Relaxed structures: I-42d CuInS2(101) on P63mc InN(11-20)

2 cells of CuInS2(101) on 2 of InN(11-20), with [010] along [0001]; the film is strained by +4.1% and −1.0% in the plane and −1.9% along its normal. The learned potential PET-MAD placed the film on the substrate, for up to three pairs of terminations. DFT then relaxed up to 6 Å on each side of the interface, with the rest of the substrate held and the rest of the film rigid, and the same atoms of each slab alone.

The interface (20 Cu, 72 In, 52 N and 40 S atoms), relaxed in r2SCAN+rVV10:
184
Lattice="5.723 0 0 0 12.2644 0 0 0 60.48" pbc="T T F"
N 0.712 1.997 7.318
N 3.573 4.13 7.321
N 0.712 8.13 7.318
N 3.573 10.263 7.321
In 2.737 2.245 7.567
In 5.599 3.882 7.57
In 2.737 8.377 7.567
In 5.599 10.014 7.57
In 0.01 0.993 9.07
N 3.57 1.031 9.115
N 0.709 5.1 9.116
In 2.872 5.137 9.073
In 0.01 7.125 9.07
N 3.57 7.163 9.115
N 0.709 11.232 9.116
In 2.872 11.269 9.073
N 0.695 2.032 10.872
In 2.865 2.053 10.909
In 0.003 4.077 10.91
N 3.556 4.099 10.872
N 0.695 8.164 10.872
In 2.865 8.185 10.909
In 0.003 10.209 10.91
N 3.556 10.231 10.872
In 0.011 1.022 12.651
N 3.566 1.022 12.651
N 0.705 5.11 12.651
In 2.872 5.11 12.651
In 0.011 7.154 12.651
N 3.566 7.154 12.651
N 0.705 11.242 12.651
In 2.872 11.242 12.651
N 0.705 2.044 14.421
In 2.872 2.044 14.421
In 0.011 4.088 14.421
N 3.566 4.088 14.421
N 0.705 8.176 14.421
In 2.872 8.176 14.421
In 0.011 10.22 14.421
N 3.566 10.22 14.421
In 0.011 1.022 16.192
N 3.566 1.022 16.192
N 0.705 5.11 16.192
In 2.872 5.11 16.192
In 0.011 7.154 16.192
N 3.566 7.154 16.192
N 0.705 11.242 16.192
In 2.872 11.242 16.192
N 0.705 2.044 17.962
In 2.872 2.044 17.962
In 0.011 4.088 17.962
N 3.566 4.088 17.962
N 0.705 8.176 17.962
In 2.872 8.176 17.962
In 0.011 10.22 17.962
N 3.566 10.22 17.962
In 0.011 1.022 19.732
N 3.566 1.022 19.732
N 0.705 5.11 19.732
In 2.872 5.11 19.732
In 0.011 7.154 19.732
N 3.566 7.154 19.732
N 0.705 11.242 19.732
In 2.872 11.242 19.732
N 0.705 2.044 21.502
In 2.872 2.044 21.502
In 0.011 4.088 21.502
N 3.566 4.088 21.502
N 0.705 8.176 21.502
In 2.872 8.176 21.502
In 0.011 10.22 21.502
N 3.566 10.22 21.502
In 0.011 1.022 23.272
N 3.566 1.022 23.272
N 0.705 5.11 23.272
In 2.872 5.11 23.272
In 0.011 7.154 23.272
N 3.566 7.154 23.272
N 0.705 11.242 23.272
In 2.872 11.242 23.272
In 2.9 2.042 25.039
N 0.737 2.058 25.013
In 0.019 4.093 25.046
N 3.583 4.082 25.005
In 2.845 8.193 25.022
In 5.714 10.205 25.026
N 0.673 8.16 25.08
N 3.549 10.23 25.058
In 0.085 1.007 26.77
N 3.659 0.978 26.761
N 0.712 5.135 26.833
In 2.873 5.121 26.753
N 3.507 7.175 26.796
N 0.722 11.211 26.815
In 5.662 7.151 26.864
In 2.884 11.246 26.864
N 0.957 2.026 28.44
N 3.715 4.063 28.383
In 3.058 2.071 28.506
In 2.729 8.162 28.531
In 5.631 10.207 28.502
In 0.119 3.995 28.562
N 3.519 10.157 28.589
N 0.536 8.189 28.687
Cu 3.091 5.196 29.733
Cu 0.892 0.681 29.853
S 4.533 1.38 30.446
Cu 3.696 10.186 30.522
S 2.661 7.044 30.762
In 0.218 7.453 30.762
Cu 0.206 2.981 31.219
S 5.129 5.08 31.235
S 1.776 11.411 31.168
S 4.594 9.06 32.267
In 3.16 0.873 32.38
S 1.879 2.931 32.661
In 3.38 4.984 33.16
In 0.426 10.728 33.166
S 1.813 6.688 33.857
S 4.913 0.445 34.034
Cu 0.487 2.325 34.372
Cu 3.283 8.316 34.355
S 4.939 4.104 34.951
S 2.078 10.236 34.951
Cu 0.495 5.933 35.558
Cu 3.356 12.065 35.558
S 1.936 1.571 36.005
S 4.798 7.703 36.005
In 3.36 3.465 36.772
In 0.498 9.597 36.772
S 1.79 5.31 37.365
S 4.652 11.442 37.365
In 0.498 1.021 37.962
In 3.36 7.153 37.962
S 4.799 2.919 38.724
S 1.938 9.051 38.724
Cu 0.493 4.695 39.174
Cu 3.354 10.827 39.174
S 2.078 0.387 39.782
S 4.939 6.519 39.782
Cu 3.356 2.215 40.389
Cu 0.495 8.348 40.389
S 1.936 3.985 40.836
S 4.798 10.118 40.836
In 3.36 5.879 41.603
In 0.498 12.011 41.603
S 4.652 1.593 42.196
S 1.79 7.725 42.196
In 0.498 3.435 42.793
In 3.36 9.568 42.793
S 4.799 5.333 43.555
S 1.938 11.466 43.555
Cu 3.354 0.977 44.005
Cu 0.493 7.11 44.005
S 2.078 2.801 44.613
S 4.939 8.934 44.613
Cu 3.356 4.63 45.22
Cu 0.495 10.762 45.22
S 4.798 0.268 45.666
S 1.936 6.4 45.666
In 0.498 2.162 46.434
In 3.36 8.294 46.434
S 4.652 4.007 47.026
S 1.79 10.139 47.026
In 0.498 5.85 47.624
In 3.36 11.982 47.624
S 1.955 1.623 48.374
S 4.816 7.755 48.374
Cu 3.357 3.409 48.887
Cu 0.496 9.542 48.887
S 2.061 5.229 49.444
S 4.922 11.361 49.444
Cu 0.581 0.855 50.072
Cu 3.442 6.987 50.072
S 4.913 2.689 50.455
S 2.051 8.822 50.455
In 0.488 4.683 51.345
In 3.349 10.815 51.345
In 2.972 2.358 51.89
In 0.111 8.49 51.89
S 1.74 0.284 51.967
S 4.601 6.417 51.967
S 1.969 4.085 53.172
S 4.83 10.217 53.172

The strained slab of I-42d CuInS2(101) alone (20 Cu, 20 In and 40 S atoms), relaxed in r2SCAN+rVV10:
80
Lattice="5.723 0 0 0 12.2644 0 0 0 38.4" pbc="T T F"
S 4.726 1.693 7.526
S 1.863 7.826 7.525
Cu 0.519 0.329 8.124
Cu 3.38 6.462 8.124
Cu 0.192 3.046 8.8
Cu 3.054 9.176 8.8
S 4.915 5.193 8.923
S 2.054 11.324 8.923
In 3.461 1.074 9.525
In 0.6 7.206 9.525
S 1.849 2.876 10.249
S 4.712 9.008 10.25
In 3.349 4.789 10.847
In 0.488 10.922 10.847
S 4.768 0.527 11.6
S 1.907 6.659 11.6
Cu 0.486 2.284 12.024
Cu 3.347 8.416 12.024
S 4.925 4.105 12.651
S 2.063 10.238 12.651
Cu 0.48 5.934 13.258
Cu 3.342 12.066 13.258
S 1.922 1.572 13.705
S 4.783 7.704 13.705
In 3.345 3.466 14.472
In 0.484 9.598 14.472
S 1.776 5.311 15.065
S 4.637 11.443 15.065
In 0.484 1.022 15.662
In 3.345 7.154 15.662
S 4.785 2.92 16.425
S 1.923 9.052 16.425
Cu 0.479 4.696 16.875
Cu 3.34 10.828 16.875
S 2.063 0.388 17.482
S 4.925 6.52 17.482
Cu 3.342 2.216 18.089
Cu 0.48 8.348 18.089
S 1.922 3.986 18.536
S 4.783 10.119 18.536
In 3.345 5.88 19.303
In 0.484 12.012 19.303
S 4.637 1.593 19.896
S 1.776 7.726 19.896
In 0.484 3.436 20.493
In 3.345 9.569 20.493
S 4.785 5.335 21.256
S 1.923 11.467 21.256
Cu 3.34 0.978 21.706
Cu 0.479 7.111 21.706
S 2.063 2.802 22.313
S 4.925 8.935 22.313
Cu 3.342 4.631 22.92
Cu 0.48 10.763 22.92
S 4.783 0.269 23.367
S 1.922 6.401 23.367
In 0.484 2.163 24.134
In 3.345 8.295 24.134
S 4.637 4.008 24.727
S 1.776 10.14 24.727
In 0.484 5.851 25.324
In 3.345 11.983 25.324
S 1.94 1.624 26.074
S 4.802 7.756 26.074
Cu 3.343 3.41 26.587
Cu 0.481 9.543 26.587
S 2.046 5.23 27.145
S 4.908 11.362 27.145
Cu 0.566 0.856 27.772
Cu 3.428 6.988 27.772
S 4.898 2.691 28.156
S 2.037 8.823 28.156
In 0.473 4.684 29.045
In 3.335 10.816 29.045
In 2.958 2.359 29.591
In 0.096 8.491 29.591
S 1.725 0.285 29.668
S 4.587 6.418 29.668
S 1.954 4.086 30.873
S 4.816 10.218 30.873

The interface (20 Cu, 72 In, 52 N and 40 S atoms), relaxed in r2SCAN+rVV10:
184
Lattice="5.723 0 0 0 12.2644 0 0 0 60.48" pbc="T T F"
N 0.712 1.997 7.223
N 3.573 4.13 7.226
N 0.712 8.13 7.223
N 3.573 10.263 7.226
In 2.737 2.245 7.473
In 5.599 3.882 7.476
In 2.737 8.377 7.473
In 5.599 10.014 7.476
In 0.01 0.993 8.976
N 3.57 1.031 9.021
N 0.709 5.1 9.021
In 2.872 5.137 8.978
In 0.01 7.125 8.976
N 3.57 7.163 9.021
N 0.709 11.232 9.021
In 2.872 11.269 8.978
N 0.695 2.032 10.777
In 2.865 2.053 10.815
In 0.003 4.077 10.816
N 3.556 4.099 10.778
N 0.695 8.164 10.777
In 2.865 8.185 10.815
In 0.003 10.209 10.816
N 3.556 10.231 10.778
In 0.011 1.022 12.557
N 3.566 1.022 12.557
N 0.705 5.11 12.557
In 2.872 5.11 12.557
In 0.011 7.154 12.557
N 3.566 7.154 12.557
N 0.705 11.242 12.557
In 2.872 11.242 12.557
N 0.705 2.044 14.327
In 2.872 2.044 14.327
In 0.011 4.088 14.327
N 3.566 4.088 14.327
N 0.705 8.176 14.327
In 2.872 8.176 14.327
In 0.011 10.22 14.327
N 3.566 10.22 14.327
In 0.011 1.022 16.097
N 3.566 1.022 16.097
N 0.705 5.11 16.097
In 2.872 5.11 16.097
In 0.011 7.154 16.097
N 3.566 7.154 16.097
N 0.705 11.242 16.097
In 2.872 11.242 16.097
N 0.705 2.044 17.867
In 2.872 2.044 17.867
In 0.011 4.088 17.867
N 3.566 4.088 17.867
N 0.705 8.176 17.867
In 2.872 8.176 17.867
In 0.011 10.22 17.867
N 3.566 10.22 17.867
In 0.011 1.022 19.637
N 3.566 1.022 19.637
N 0.705 5.11 19.637
In 2.872 5.11 19.637
In 0.011 7.154 19.637
N 3.566 7.154 19.637
N 0.705 11.242 19.637
In 2.872 11.242 19.637
N 0.705 2.044 21.407
In 2.872 2.044 21.407
In 0.011 4.088 21.407
N 3.566 4.088 21.407
N 0.705 8.176 21.407
In 2.872 8.176 21.407
In 0.011 10.22 21.407
N 3.566 10.22 21.407
In 0.011 1.022 23.178
N 3.566 1.022 23.178
N 0.705 5.11 23.178
In 2.872 5.11 23.178
In 0.011 7.154 23.178
N 3.566 7.154 23.178
N 0.705 11.242 23.178
In 2.872 11.242 23.178
N 3.557 4.016 24.858
In 5.706 4.029 24.897
N 0.722 8.23 24.942
In 2.887 8.238 24.861
N 0.668 1.982 25.026
In 2.846 1.995 24.965
In 0.017 10.284 25.008
N 3.567 10.277 24.974
N 3.65 7.02 26.5
In 2.86 5.02 26.633
N 0.715 5.092 26.612
In 0.071 7.114 26.671
N 3.494 1.068 26.79
In 2.888 11.283 26.817
In 5.657 1.054 26.875
N 0.708 11.284 26.853
In 2.929 8.225 28.018
In 5.593 4.186 28.344
N 3.519 4.106 28.376
N 3.646 10.067 28.403
In 2.722 2.184 28.549
N 0.853 8.124 28.452
In 5.718 10.123 28.528
N 0.573 2.145 28.699
S 3.591 0.187 29.966
S 0.834 5.281 30.42
In 1.327 7.671 30.547
In 5.364 1.828 30.626
S 0.462 9.935 31.184
S 3.469 3.284 31.463
In 2.237 11.641 31.846
In 4.63 5.312 31.992
S 3.315 7.408 32.298
S 0.708 1.123 32.717
Cu 4.859 9.022 32.944
Cu 1.987 2.975 33.206
S 0.716 4.818 33.733
S 3.651 10.854 33.694
Cu 2.109 6.639 34.185
Cu 4.889 0.432 34.272
S 0.573 8.363 34.661
S 3.492 2.193 34.78
In 4.878 4.113 35.488
In 2.016 10.245 35.488
S 3.308 5.958 36.081
S 0.447 12.09 36.081
In 2.016 1.669 36.678
In 4.878 7.801 36.678
S 0.595 3.567 37.44
S 3.456 9.699 37.44
Cu 2.011 5.343 37.89
Cu 4.873 11.475 37.89
S 3.596 1.035 38.498
S 0.735 7.167 38.498
Cu 4.875 2.864 39.105
Cu 2.013 8.996 39.105
S 3.454 4.634 39.551
S 0.593 10.766 39.551
In 2.016 0.395 40.319
In 4.878 6.527 40.319
S 0.447 2.241 40.911
S 3.308 8.373 40.911
In 2.016 4.084 41.509
In 4.878 10.216 41.509
S 0.595 5.982 42.271
S 3.456 12.114 42.271
Cu 4.873 1.626 42.721
Cu 2.011 7.758 42.721
S 3.596 3.45 43.329
S 0.735 9.582 43.329
Cu 4.875 5.278 43.935
Cu 2.013 11.41 43.935
S 0.593 0.916 44.382
S 3.454 7.048 44.382
In 2.016 2.81 45.15
In 4.878 8.942 45.15
S 0.447 4.655 45.742
S 3.308 10.788 45.742
In 4.878 0.366 46.34
In 2.016 6.498 46.34
S 3.456 2.264 47.102
S 0.595 8.396 47.102
Cu 4.873 4.04 47.552
Cu 2.011 10.172 47.552
S 3.596 5.864 48.159
S 0.735 11.997 48.159
Cu 2.015 1.55 48.778
Cu 4.877 7.682 48.778
S 0.583 3.311 49.202
S 3.445 9.443 49.202
In 2.019 5.182 49.965
In 4.881 11.314 49.965
S 3.386 0.958 50.543
S 0.524 7.09 50.543
In 4.992 2.76 51.281
In 2.13 8.892 51.281
S 3.603 4.792 51.867
S 0.742 10.924 51.867
Cu 1.729 0.808 52.013
Cu 4.591 6.94 52.013
Cu 2.043 3.531 52.637
Cu 4.905 9.663 52.637
S 0.535 2.17 53.278
S 3.397 8.302 53.278

The strained slab of I-42d CuInS2(101) alone (20 Cu, 20 In and 40 S atoms), relaxed in r2SCAN+rVV10:
80
Lattice="5.723 0 0 0 12.2644 0 0 0 38.4" pbc="T T F"
S 0.627 5.869 7.53
S 3.488 12.004 7.529
S 3.255 3.541 8.734
S 0.395 9.672 8.736
In 4.488 1.468 8.812
In 1.626 7.598 8.811
In 4.866 5.275 9.357
In 2.004 11.408 9.357
S 0.705 1.138 10.244
S 3.566 7.27 10.244
Cu 2.09 2.978 10.63
Cu 4.952 9.11 10.631
S 0.714 4.731 11.258
S 3.575 10.863 11.258
Cu 4.871 0.421 11.811
Cu 2.01 6.553 11.812
S 3.467 2.203 12.327
S 0.606 8.335 12.327
In 4.877 4.103 13.081
In 2.016 10.235 13.081
S 3.308 5.948 13.674
S 0.446 12.081 13.674
In 2.016 1.659 14.271
In 4.877 7.791 14.271
S 0.594 3.557 15.033
S 3.455 9.69 15.033
Cu 2.011 5.333 15.483
Cu 4.872 11.466 15.483
S 3.595 1.025 16.091
S 0.734 7.157 16.091
Cu 4.874 2.854 16.698
Cu 2.013 8.986 16.698
S 3.454 4.624 17.144
S 0.592 10.756 17.144
In 2.016 0.386 17.912
In 4.877 6.518 17.912
S 0.446 2.231 18.504
S 3.308 8.363 18.504
In 2.016 4.074 19.102
In 4.877 10.206 19.102
S 0.594 5.972 19.864
S 3.455 12.104 19.864
Cu 4.872 1.616 20.314
Cu 2.011 7.748 20.314
S 3.595 3.44 20.922
S 0.734 9.572 20.922
Cu 4.874 5.269 21.528
Cu 2.013 11.401 21.528
S 0.592 0.906 21.975
S 3.454 7.038 21.975
In 2.016 2.8 22.742
In 4.877 8.932 22.742
S 0.446 4.646 23.335
S 3.308 10.778 23.335
In 4.877 0.356 23.933
In 2.016 6.489 23.933
S 3.455 2.255 24.695
S 0.594 8.387 24.695
Cu 4.872 4.03 25.145
Cu 2.011 10.163 25.145
S 3.595 5.855 25.752
S 0.734 11.987 25.752
Cu 2.014 1.54 26.371
Cu 4.876 7.673 26.371
S 0.583 3.301 26.795
S 3.444 9.434 26.795
In 2.019 5.172 27.558
In 4.88 11.304 27.558
S 3.385 0.948 28.136
S 0.523 7.08 28.136
In 4.991 2.75 28.873
In 2.129 8.882 28.873
S 3.602 4.782 29.46
S 0.741 10.914 29.46
Cu 1.729 0.798 29.605
Cu 4.59 6.931 29.605
Cu 2.043 3.521 30.23
Cu 4.904 9.654 30.23
S 0.534 2.16 30.871
S 3.396 8.292 30.871
